Relaxed structures from a DFT study of Ta at the coincidence interface of Mo(110) with N-terminated WC-type TaN(0001)

They can include metastable forms and reference structures, such as a clean host or a free molecule. Learned potentials proposed many of the starting structures, and made any amorphous part.

A slab (Mo88N56Ta43), relaxed in r2SCAN with the first 43 atoms held:
187
Lattice="0 7.7175 0 -13.6428 0 0 0 0 34.03" pbc="T T F"
Ta -7.311 0.34 13.397
Ta -13.247 1.516 13.412
Ta -2.503 2.002 13.376
Ta -5.38 2.527 13.371
Ta -8.296 3.112 13.43
Ta -0.578 4.255 13.393
Ta -3.467 4.739 13.373
Ta -6.343 5.292 13.394
Ta -12.262 6.477 13.447
Ta -1.54 6.986 13.381
Ta -4.421 7.488 13.366
Ta -10.272 0.92 13.471
Ta -11.268 3.704 13.487
Ta -9.288 5.874 13.455
N -6.949 1.996 14.668
N -7.91 4.771 14.691
N -5.987 6.945 14.685
N -8.869 7.511 14.684
N -12.034 0.483 14.808
N -1.248 0.929 14.797
N -4.09 1.382 14.767
N -9.873 2.564 14.752
N -13.005 3.226 14.801
N -2.207 3.646 14.785
N -5.044 4.138 14.751
N -0.305 5.943 14.792
N -3.147 6.373 14.777
N -10.993 5.407 14.867
Mo -2.553 1.939 16.229
Mo -5.4 2.187 16.242
Mo -0.736 4.326 16.245
Mo -3.5 4.634 16.224
Mo -1.613 6.983 16.233
Mo -4.436 7.294 16.222
Mo -13.432 1.659 16.27
Mo -9.119 4.539 16.331
Mo -6.352 4.677 16.347
Mo -12.505 6.724 16.314
Mo -10.798 1.793 16.408
Mo -8.129 2.03 16.39
Mo -9.86 7.12 16.394
Mo -7.203 7.239 16.376
Mo -11.783 4.179 16.456
N -1.132 0.95 6.517
N -4.056 1.506 6.498
N -6.984 2.056 6.526
N -12.827 3.148 6.547
N -2.106 3.709 6.507
N -5.032 4.263 6.503
N -7.958 4.809 6.542
N -0.158 5.908 6.531
N -3.081 6.466 6.499
N -6.008 7.019 6.512
N -11.854 0.388 6.557
N -9.906 2.596 6.564
N -10.88 5.349 6.565
N -8.933 7.561 6.554
Ta -2.457 2.037 7.529
Ta -5.388 2.59 7.528
Ta -3.433 4.795 7.524
Ta -6.365 5.344 7.542
Ta -1.483 6.996 7.541
Ta -4.41 7.552 7.521
Ta -7.344 0.38 7.556
Ta -10.271 0.921 7.597
Ta -13.181 1.476 7.572
Ta -8.321 3.133 7.576
Ta -11.241 3.676 7.599
Ta -0.509 4.236 7.557
Ta -9.297 5.885 7.591
Ta -12.211 6.433 7.587
N -1.173 0.915 9.124
N -4.109 1.458 9.104
N -7.05 2.009 9.132
N -2.151 3.668 9.113
N -5.091 4.213 9.109
N -8.026 4.768 9.15
N -0.197 5.879 9.139
N -3.129 6.421 9.106
N -6.071 6.968 9.118
N -11.9 0.367 9.166
N -9.968 2.568 9.173
N -12.867 3.125 9.156
N -10.934 5.325 9.175
N -8.999 7.526 9.162
Ta -7.361 0.352 10.521
Ta -13.203 1.473 10.536
Ta -2.483 2.011 10.494
Ta -5.409 2.554 10.493
Ta -8.336 3.112 10.542
Ta -0.533 4.226 10.519
Ta -3.458 4.762 10.489
Ta -6.385 5.311 10.509
Ta -1.508 6.977 10.504
Ta -4.433 7.515 10.487
Ta -10.284 0.916 10.566
Ta -11.256 3.676 10.572
Ta -9.31 5.872 10.558
Ta -12.229 6.434 10.555
N -4.101 1.441 11.929
N -2.164 3.663 11.943
N -5.073 4.197 11.937
N -3.132 6.407 11.933
N -6.044 6.954 11.939
N -11.914 0.385 12.007
N -1.191 0.92 11.956
N -7.022 2.002 11.95
N -9.959 2.572 12.016
N -12.885 3.145 11.994
N -8.001 4.765 11.974
N -10.94 5.336 12.027
N -0.217 5.893 11.973
N -8.981 7.523 11.99
Mo -0.847 0.587 18.5
Mo -6.304 0.712 18.494
Mo -3.574 0.687 18.474
Mo -1.766 3.2 18.497
Mo -7.238 3.282 18.494
Mo -4.483 3.28 18.481
Mo -13.59 5.704 18.544
Mo -8.165 5.827 18.524
Mo -2.664 5.806 18.477
Mo -5.399 5.854 18.477
Mo -11.803 0.552 18.596
Mo -9.061 0.661 18.604
Mo -12.707 3.113 18.619
Mo -9.974 3.195 18.625
Mo -10.879 5.729 18.61
Mo -5.414 1.98 20.741
Mo -2.688 1.954 20.738
Mo -3.601 4.539 20.732
Mo -4.498 7.121 20.734
Mo -1.787 7.086 20.748
Mo -13.618 1.924 20.78
Mo -10.869 1.919 20.816
Mo -8.128 1.94 20.786
Mo -11.798 4.488 20.81
Mo -9.035 4.5 20.793
Mo -6.317 4.546 20.758
Mo -0.881 4.511 20.762
Mo -12.702 7.064 20.787
Mo -9.954 7.062 20.8
Mo -7.215 7.101 20.768
Mo -11.793 0.642 23.008
Mo -3.604 0.648 22.959
Mo -0.881 0.648 22.988
Mo -9.046 0.658 22.999
Mo -6.32 0.656 22.977
Mo -12.702 3.217 23.009
Mo -9.967 3.224 23.006
Mo -7.217 3.239 23.007
Mo -4.509 3.222 22.976
Mo -1.799 3.222 22.989
Mo -13.621 5.791 23.004
Mo -10.869 5.793 23.015
Mo -8.139 5.806 23.008
Mo -5.422 5.79 22.979
Mo -2.69 5.794 22.966
Mo -13.603 1.944 25.246
Mo -8.149 1.919 25.174
Mo -5.435 1.946 25.229
Mo -2.692 1.962 25.207
Mo -9.03 4.473 25.241
Mo -3.623 4.545 25.221
Mo -0.874 4.52 25.238
Mo -12.7 7.079 25.246
Mo -9.963 7.059 25.23
Mo -7.209 7.063 25.209
Mo -4.496 7.091 25.153
Mo -10.862 1.909 25.262
Mo -11.786 4.507 25.251
Mo -6.328 4.5 25.267
Mo -1.802 7.116 25.255
Mo -9.949 3.15 27.324
Mo -1.812 3.236 27.339
Mo -4.451 3.375 27.305
Mo -8.208 5.688 27.309
Mo -10.865 5.782 27.345
Mo -2.692 5.853 27.325
Mo -11.779 0.621 27.367
Mo -8.963 0.561 27.354
Mo -0.848 0.686 27.369
Mo -12.66 3.24 27.364
Mo -13.639 5.788 27.362
Ta -3.671 0.749 27.455
Mo -6.743 1.785 27.513
Mo -5.897 7.121 27.493

A slab (Mo88N56Ta43), relaxed in r2SCAN with the first 43 atoms held:
187
Lattice="0 7.7175 0 -13.6428 0 0 0 0 34.03" pbc="T T F"
Ta -7.311 0.34 13.397
Ta -13.247 1.516 13.412
Ta -2.503 2.002 13.376
Ta -5.38 2.527 13.371
Ta -8.296 3.112 13.43
Ta -0.578 4.255 13.393
Ta -3.467 4.739 13.373
Ta -6.343 5.292 13.394
Ta -12.262 6.477 13.447
Ta -1.54 6.986 13.381
Ta -4.421 7.488 13.366
Ta -10.272 0.92 13.471
Ta -11.268 3.704 13.487
Ta -9.288 5.874 13.455
N -6.949 1.996 14.668
N -7.91 4.771 14.691
N -5.987 6.945 14.685
N -8.869 7.511 14.684
N -12.034 0.483 14.808
N -1.248 0.929 14.797
N -4.09 1.382 14.767
N -9.873 2.564 14.752
N -13.005 3.226 14.801
N -2.207 3.646 14.785
N -5.044 4.138 14.751
N -0.305 5.943 14.792
N -3.147 6.373 14.777
N -10.993 5.407 14.867
Mo -2.553 1.939 16.229
Mo -5.4 2.187 16.242
Mo -0.736 4.326 16.245
Mo -3.5 4.634 16.224
Mo -1.613 6.983 16.233
Mo -4.436 7.294 16.222
Mo -13.432 1.659 16.27
Mo -9.119 4.539 16.331
Mo -6.352 4.677 16.347
Mo -12.505 6.724 16.314
Mo -10.798 1.793 16.408
Mo -8.129 2.03 16.39
Mo -9.86 7.12 16.394
Mo -7.203 7.239 16.376
Mo -11.783 4.179 16.456
N -1.131 0.95 6.517
N -4.055 1.507 6.498
N -6.983 2.057 6.526
N -12.826 3.148 6.547
N -2.105 3.709 6.507
N -5.031 4.264 6.503
N -7.957 4.81 6.542
N -0.157 5.908 6.531
N -3.08 6.467 6.499
N -6.007 7.019 6.512
N -11.853 0.389 6.557
N -9.905 2.596 6.564
N -10.879 5.35 6.565
N -8.931 7.561 6.554
Ta -2.457 2.038 7.529
Ta -5.387 2.59 7.528
Ta -3.433 4.795 7.524
Ta -6.365 5.345 7.542
Ta -1.482 6.996 7.541
Ta -4.41 7.552 7.521
Ta -7.344 0.38 7.556
Ta -10.271 0.921 7.597
Ta -13.181 1.476 7.572
Ta -8.321 3.133 7.576
Ta -11.241 3.676 7.599
Ta -0.509 4.237 7.557
Ta -9.297 5.885 7.591
Ta -12.211 6.433 7.587
N -1.173 0.915 9.124
N -4.11 1.458 9.104
N -7.05 2.009 9.132
N -2.151 3.668 9.113
N -5.091 4.213 9.109
N -8.026 4.767 9.15
N -0.197 5.879 9.139
N -3.129 6.421 9.106
N -6.071 6.968 9.118
N -11.9 0.367 9.166
N -9.968 2.568 9.173
N -12.867 3.125 9.156
N -10.934 5.325 9.175
N -8.999 7.526 9.162
Ta -7.361 0.352 10.521
Ta -13.203 1.473 10.536
Ta -2.483 2.011 10.494
Ta -5.409 2.554 10.493
Ta -8.336 3.112 10.542
Ta -0.533 4.226 10.519
Ta -3.458 4.762 10.489
Ta -6.385 5.311 10.509
Ta -1.508 6.977 10.504
Ta -4.433 7.515 10.487
Ta -10.284 0.916 10.566
Ta -11.256 3.676 10.572
Ta -9.31 5.872 10.559
Ta -12.229 6.434 10.555
N -4.101 1.441 11.929
N -2.164 3.663 11.943
N -5.074 4.197 11.937
N -3.132 6.407 11.933
N -6.044 6.954 11.939
N -11.914 0.385 12.007
N -1.191 0.92 11.956
N -7.023 2.002 11.95
N -9.959 2.572 12.016
N -12.885 3.145 11.994
N -8.001 4.765 11.974
N -10.94 5.336 12.027
N -0.218 5.894 11.973
N -8.982 7.523 11.99
Mo -0.846 0.587 18.501
Mo -6.305 0.714 18.493
Mo -3.576 0.689 18.472
Mo -1.766 3.2 18.495
Mo -7.242 3.284 18.494
Mo -4.483 3.282 18.481
Mo -13.589 5.705 18.543
Mo -8.165 5.83 18.523
Mo -2.665 5.806 18.477
Mo -5.401 5.857 18.476
Mo -11.804 0.554 18.595
Mo -9.063 0.663 18.605
Mo -12.706 3.115 18.62
Mo -9.974 3.198 18.625
Mo -10.879 5.731 18.612
Mo -5.417 1.985 20.737
Mo -2.687 1.958 20.735
Mo -3.603 4.544 20.726
Mo -4.5 7.124 20.731
Mo -1.787 7.088 20.742
Mo -13.617 1.927 20.78
Mo -10.869 1.922 20.821
Mo -8.128 1.947 20.786
Mo -11.797 4.491 20.813
Mo -9.039 4.504 20.797
Mo -0.881 4.514 20.764
Mo -6.319 4.552 20.758
Mo -12.7 7.067 20.793
Mo -9.953 7.068 20.8
Mo -7.218 7.104 20.767
Mo -11.792 0.646 23.01
Mo -9.049 0.66 23.009
Mo -6.32 0.659 22.975
Mo -3.604 0.652 22.95
Mo -0.881 0.654 22.99
Mo -12.702 3.22 23.008
Mo -9.966 3.227 23.008
Mo -7.223 3.248 23.004
Mo -4.508 3.225 22.969
Mo -1.8 3.229 22.982
Mo -13.622 5.798 22.999
Mo -10.871 5.795 23.025
Mo -8.141 5.812 23.012
Mo -5.429 5.793 22.977
Mo -2.693 5.801 22.968
Mo -13.616 1.938 25.238
Mo -8.14 1.927 25.169
Mo -5.435 1.959 25.198
Mo -2.697 1.959 25.199
Mo -11.787 4.516 25.242
Mo -9.026 4.485 25.249
Mo -3.627 4.546 25.216
Mo -0.872 4.513 25.245
Mo -9.961 7.074 25.227
Mo -7.198 7.078 25.234
Mo -4.498 7.098 25.154
Mo -1.804 7.105 25.235
Mo -10.87 1.925 25.279
Mo -6.316 4.518 25.263
Mo -12.704 7.085 25.251
Mo -3.694 0.71 27.336
Mo -9.897 3.15 27.323
Mo -1.837 3.246 27.343
Mo -4.444 3.294 27.299
Mo -8.243 5.709 27.331
Mo -2.719 5.861 27.311
Mo -11.77 0.61 27.378
Mo -8.978 0.558 27.369
Mo -0.889 0.69 27.362
Mo -10.873 5.778 27.351
Mo -0.021 5.823 27.369
Mo -6.755 1.767 27.511
Ta -12.68 3.233 27.465
Mo -5.881 7.159 27.528

A slab (Mo89N56Ta43), relaxed in r2SCAN with the first 43 atoms held:
188
Lattice="0 7.7175 0 -13.6428 0 0 0 0 34.03" pbc="T T F"
Ta -7.311 0.34 13.397
Ta -13.247 1.516 13.412
Ta -2.503 2.002 13.376
Ta -5.38 2.527 13.371
Ta -8.296 3.112 13.43
Ta -0.578 4.255 13.393
Ta -3.467 4.739 13.373
Ta -6.343 5.292 13.394
Ta -12.262 6.477 13.447
Ta -1.54 6.986 13.381
Ta -4.421 7.488 13.366
Ta -10.272 0.92 13.471
Ta -11.268 3.704 13.487
Ta -9.288 5.874 13.455
N -6.949 1.996 14.668
N -7.91 4.771 14.691
N -5.987 6.945 14.685
N -8.869 7.511 14.684
N -12.034 0.483 14.808
N -1.248 0.929 14.797
N -4.09 1.382 14.767
N -9.873 2.564 14.752
N -13.005 3.226 14.801
N -2.207 3.646 14.785
N -5.044 4.138 14.751
N -0.305 5.943 14.792
N -3.147 6.373 14.777
N -10.993 5.407 14.867
Mo -2.553 1.939 16.229
Mo -5.4 2.187 16.242
Mo -0.736 4.326 16.245
Mo -3.5 4.634 16.224
Mo -1.613 6.983 16.233
Mo -4.436 7.294 16.222
Mo -13.432 1.659 16.27
Mo -9.119 4.539 16.331
Mo -6.352 4.677 16.347
Mo -12.505 6.724 16.314
Mo -10.798 1.793 16.408
Mo -8.129 2.03 16.39
Mo -9.86 7.12 16.394
Mo -7.203 7.239 16.376
Mo -11.783 4.179 16.456
Ta -4.735 5.913 5.433
N -5.063 4.255 6.3
N -3.131 6.451 6.311
N -6.032 6.996 6.317
N -1.163 0.918 6.487
N -4.086 1.494 6.459
N -7.019 2.048 6.481
N -12.844 3.124 6.545
N -2.155 3.721 6.49
N -7.974 4.811 6.523
N -0.196 5.887 6.517
N -8.938 7.566 6.537
N -11.858 0.391 6.562
N -9.944 2.591 6.553
N -10.909 5.344 6.568
Ta -2.488 2.017 7.443
Ta -5.389 2.579 7.547
Ta -8.288 3.12 7.511
Ta -0.54 4.234 7.531
Ta -7.282 0.362 7.586
Ta -10.256 0.904 7.571
Ta -13.225 1.445 7.565
Ta -11.249 3.673 7.587
Ta -9.279 5.895 7.558
Ta -12.256 6.433 7.58
Ta -1.534 6.975 7.58
Ta -3.423 4.766 7.651
Ta -6.396 5.317 7.655
Ta -4.427 7.594 7.656
N -1.169 0.902 9.12
N -4.119 1.472 9.124
N -7.035 1.999 9.118
N -12.873 3.12 9.144
N -2.149 3.681 9.125
N -5.077 4.226 9.092
N -8.008 4.77 9.144
N -0.204 5.884 9.133
N -3.134 6.432 9.098
N -6.051 6.971 9.11
N -8.991 7.522 9.149
N -11.907 0.354 9.162
N -9.974 2.561 9.163
N -10.937 5.314 9.166
Ta -7.363 0.352 10.517
Ta -13.202 1.47 10.531
Ta -2.479 2.013 10.484
Ta -5.411 2.559 10.492
Ta -8.339 3.109 10.528
Ta -0.531 4.225 10.515
Ta -3.454 4.764 10.505
Ta -6.386 5.312 10.52
Ta -1.504 6.979 10.504
Ta -4.431 7.522 10.505
Ta -10.287 0.912 10.557
Ta -11.257 3.671 10.566
Ta -9.312 5.869 10.551
Ta -12.229 6.43 10.552
N -4.099 1.45 11.93
N -7.025 2.003 11.945
N -2.16 3.66 11.944
N -5.074 4.198 11.941
N -3.13 6.409 11.94
N -6.046 6.955 11.942
N -11.913 0.384 12.004
N -1.191 0.921 11.953
N -9.958 2.57 12.01
N -12.885 3.144 11.993
N -8.006 4.762 11.969
N -10.939 5.333 12.024
N -0.217 5.892 11.972
N -8.983 7.521 11.985
Mo -0.846 0.587 18.499
Mo -6.305 0.713 18.494
Mo -3.575 0.688 18.473
Mo -1.766 3.2 18.495
Mo -7.24 3.283 18.494
Mo -4.483 3.28 18.48
Mo -13.589 5.704 18.544
Mo -8.165 5.828 18.525
Mo -2.664 5.806 18.477
Mo -5.4 5.855 18.477
Mo -11.802 0.552 18.596
Mo -9.061 0.662 18.605
Mo -12.706 3.114 18.619
Mo -9.973 3.196 18.625
Mo -10.877 5.729 18.611
Mo -5.415 1.983 20.74
Mo -2.687 1.956 20.734
Mo -3.601 4.543 20.728
Mo -4.5 7.123 20.732
Mo -1.785 7.088 20.744
Mo -13.616 1.925 20.776
Mo -10.867 1.92 20.818
Mo -8.127 1.943 20.787
Mo -11.796 4.488 20.81
Mo -9.034 4.502 20.795
Mo -6.317 4.549 20.759
Mo -0.88 4.512 20.761
Mo -12.7 7.065 20.787
Mo -9.952 7.064 20.801
Mo -7.215 7.102 20.768
Mo -11.791 0.644 23.009
Mo -3.603 0.649 22.954
Mo -0.879 0.649 22.985
Mo -9.043 0.659 23.004
Mo -6.32 0.658 22.98
Mo -12.7 3.218 23.008
Mo -9.964 3.226 23.009
Mo -7.219 3.245 23.009
Mo -4.506 3.221 22.972
Mo -1.798 3.224 22.983
Mo -13.618 5.793 22.999
Mo -10.867 5.795 23.017
Mo -8.137 5.81 23.013
Mo -5.425 5.789 22.981
Mo -2.693 5.796 22.965
Mo -13.61 1.942 25.245
Mo -8.145 1.926 25.179
Mo -5.433 1.957 25.212
Mo -2.69 1.957 25.199
Mo -11.787 4.506 25.248
Mo -3.622 4.543 25.222
Mo -0.877 4.517 25.234
Mo -12.7 7.08 25.25
Mo -9.963 7.064 25.229
Mo -7.196 7.072 25.234
Mo -4.493 7.095 25.155
Mo -1.794 7.108 25.24
Mo -10.863 1.913 25.263
Mo -9.026 4.483 25.251
Mo -6.316 4.513 25.266
Mo -3.684 0.712 27.34
Mo -9.954 3.156 27.326
Mo -1.811 3.238 27.34
Mo -4.409 3.292 27.314
Mo -8.248 5.707 27.335
Mo -2.715 5.861 27.312
Mo -11.783 0.619 27.364
Mo -8.977 0.566 27.359
Mo -0.889 0.683 27.355
Mo -12.671 3.239 27.361
Mo -10.861 5.778 27.354
Mo -0.002 5.783 27.357
Mo -6.751 1.775 27.519
Mo -5.879 7.173 27.526

A slab (Mo88N56Ta43), relaxed in r2SCAN with the first 43 atoms held:
187
Lattice="0 7.7175 0 -13.6428 0 0 0 0 34.03" pbc="T T F"
Ta -7.311 0.34 13.397
Ta -13.247 1.516 13.412
Ta -2.503 2.002 13.376
Ta -5.38 2.527 13.371
Ta -8.296 3.112 13.43
Ta -0.578 4.255 13.393
Ta -3.467 4.739 13.373
Ta -6.343 5.292 13.394
Ta -12.262 6.477 13.447
Ta -1.54 6.986 13.381
Ta -4.421 7.488 13.366
Ta -10.272 0.92 13.471
Ta -11.268 3.704 13.487
Ta -9.288 5.874 13.455
N -6.949 1.996 14.668
N -7.91 4.771 14.691
N -5.987 6.945 14.685
N -8.869 7.511 14.684
N -12.034 0.483 14.808
N -1.248 0.929 14.797
N -4.09 1.382 14.767
N -9.873 2.564 14.752
N -13.005 3.226 14.801
N -2.207 3.646 14.785
N -5.044 4.138 14.751
N -0.305 5.943 14.792
N -3.147 6.373 14.777
N -10.993 5.407 14.867
Mo -2.553 1.939 16.229
Mo -5.4 2.187 16.242
Mo -0.736 4.326 16.245
Mo -3.5 4.634 16.224
Mo -1.613 6.983 16.233
Mo -4.436 7.294 16.222
Mo -13.432 1.659 16.27
Mo -9.119 4.539 16.331
Mo -6.352 4.677 16.347
Mo -12.505 6.724 16.314
Mo -10.798 1.793 16.408
Mo -8.129 2.03 16.39
Mo -9.86 7.12 16.394
Mo -7.203 7.239 16.376
Mo -11.783 4.179 16.456
N -1.132 0.95 6.517
N -4.057 1.506 6.498
N -6.984 2.056 6.526
N -12.827 3.148 6.546
N -2.106 3.709 6.507
N -5.032 4.263 6.503
N -7.958 4.809 6.543
N -0.159 5.908 6.531
N -3.081 6.466 6.499
N -6.009 7.019 6.512
N -11.854 0.388 6.557
N -9.906 2.596 6.564
N -10.88 5.349 6.565
N -8.933 7.561 6.554
Ta -2.457 2.038 7.529
Ta -5.388 2.59 7.528
Ta -3.433 4.795 7.524
Ta -6.366 5.344 7.542
Ta -1.483 6.996 7.541
Ta -4.41 7.552 7.521
Ta -7.344 0.38 7.556
Ta -10.271 0.921 7.597
Ta -13.181 1.476 7.572
Ta -8.321 3.133 7.576
Ta -11.241 3.676 7.599
Ta -0.509 4.237 7.557
Ta -9.297 5.885 7.591
Ta -12.211 6.433 7.587
N -1.173 0.915 9.124
N -4.109 1.458 9.104
N -7.05 2.01 9.132
N -2.151 3.668 9.113
N -5.091 4.213 9.109
N -8.026 4.768 9.15
N -0.197 5.879 9.139
N -3.129 6.421 9.106
N -6.071 6.968 9.118
N -11.9 0.367 9.166
N -9.968 2.568 9.173
N -12.867 3.125 9.156
N -10.934 5.325 9.175
N -8.999 7.526 9.162
Ta -7.361 0.352 10.521
Ta -13.203 1.473 10.536
Ta -2.483 2.011 10.494
Ta -5.409 2.554 10.493
Ta -8.336 3.112 10.542
Ta -0.533 4.226 10.519
Ta -3.458 4.762 10.489
Ta -6.385 5.311 10.509
Ta -1.508 6.977 10.504
Ta -4.433 7.515 10.487
Ta -10.284 0.916 10.566
Ta -11.256 3.676 10.572
Ta -9.31 5.872 10.558
Ta -12.229 6.434 10.555
N -4.101 1.441 11.929
N -2.164 3.663 11.944
N -5.073 4.197 11.937
N -3.132 6.407 11.933
N -6.044 6.954 11.939
N -11.914 0.385 12.007
N -1.191 0.92 11.956
N -7.022 2.002 11.95
N -9.959 2.572 12.016
N -12.885 3.145 11.994
N -8.001 4.765 11.974
N -10.94 5.336 12.027
N -0.218 5.893 11.973
N -8.981 7.523 11.99
Mo -0.848 0.585 18.502
Mo -6.306 0.712 18.496
Mo -3.575 0.688 18.474
Mo -1.766 3.2 18.493
Mo -7.241 3.282 18.496
Mo -4.484 3.279 18.484
Mo -13.587 5.704 18.543
Mo -8.166 5.829 18.53
Mo -2.666 5.807 18.475
Mo -5.398 5.857 18.478
Mo -11.801 0.554 18.597
Mo -9.062 0.659 18.606
Mo -12.71 3.113 18.618
Mo -9.974 3.194 18.626
Mo -10.88 5.728 18.609
Mo -2.693 1.948 20.736
Mo -5.415 1.982 20.733
Mo -3.605 4.54 20.731
Mo -4.504 7.12 20.732
Mo -1.786 7.083 20.74
Mo -13.615 1.925 20.776
Mo -10.867 1.917 20.816
Mo -8.125 1.947 20.792
Mo -11.789 4.492 20.815
Mo -9.036 4.504 20.794
Mo -6.321 4.547 20.756
Mo -0.889 4.51 20.762
Mo -12.705 7.065 20.783
Mo -9.95 7.073 20.805
Mo -7.216 7.101 20.769
Mo -11.793 0.639 23.012
Mo -9.047 0.644 23.012
Mo -3.608 0.649 22.959
Mo -0.885 0.646 22.981
Mo -6.324 0.654 23
Mo -12.706 3.217 23.001
Mo -9.962 3.216 23.025
Mo -7.228 3.228 23.009
Mo -4.509 3.229 22.969
Mo -1.794 3.221 22.975
Mo -13.62 5.787 22.992
Mo -10.879 5.789 23.005
Mo -8.144 5.798 23.009
Mo -5.424 5.792 22.987
Mo -2.704 5.8 22.978
Mo -13.612 1.938 25.239
Mo -5.392 1.948 25.226
Mo -2.695 1.929 25.203
Mo -11.797 4.513 25.228
Mo -9.053 4.528 25.247
Mo -6.323 4.516 25.24
Mo -3.598 4.511 25.227
Mo -0.879 4.5 25.232
Mo -12.707 7.072 25.234
Mo -7.23 7.074 25.244
Mo -4.505 7.076 25.223
Mo -1.785 7.083 25.22
Mo -10.887 1.93 25.257
Ta -8.121 1.96 25.314
Mo -9.962 7.084 25.252
Mo -6.298 0.598 27.336
Mo -10.076 3.211 27.35
Mo -4.431 3.214 27.332
Mo -8.186 5.808 27.348
Mo -2.681 5.826 27.349
Mo -5.408 5.853 27.324
Mo -9.077 0.524 27.392
Mo -11.819 0.598 27.364
Mo -3.603 0.656 27.356
Mo -0.891 0.682 27.352
Mo -12.678 3.204 27.378
Mo -1.829 3.226 27.36
Mo -13.608 5.754 27.357
Mo -10.898 5.764 27.372
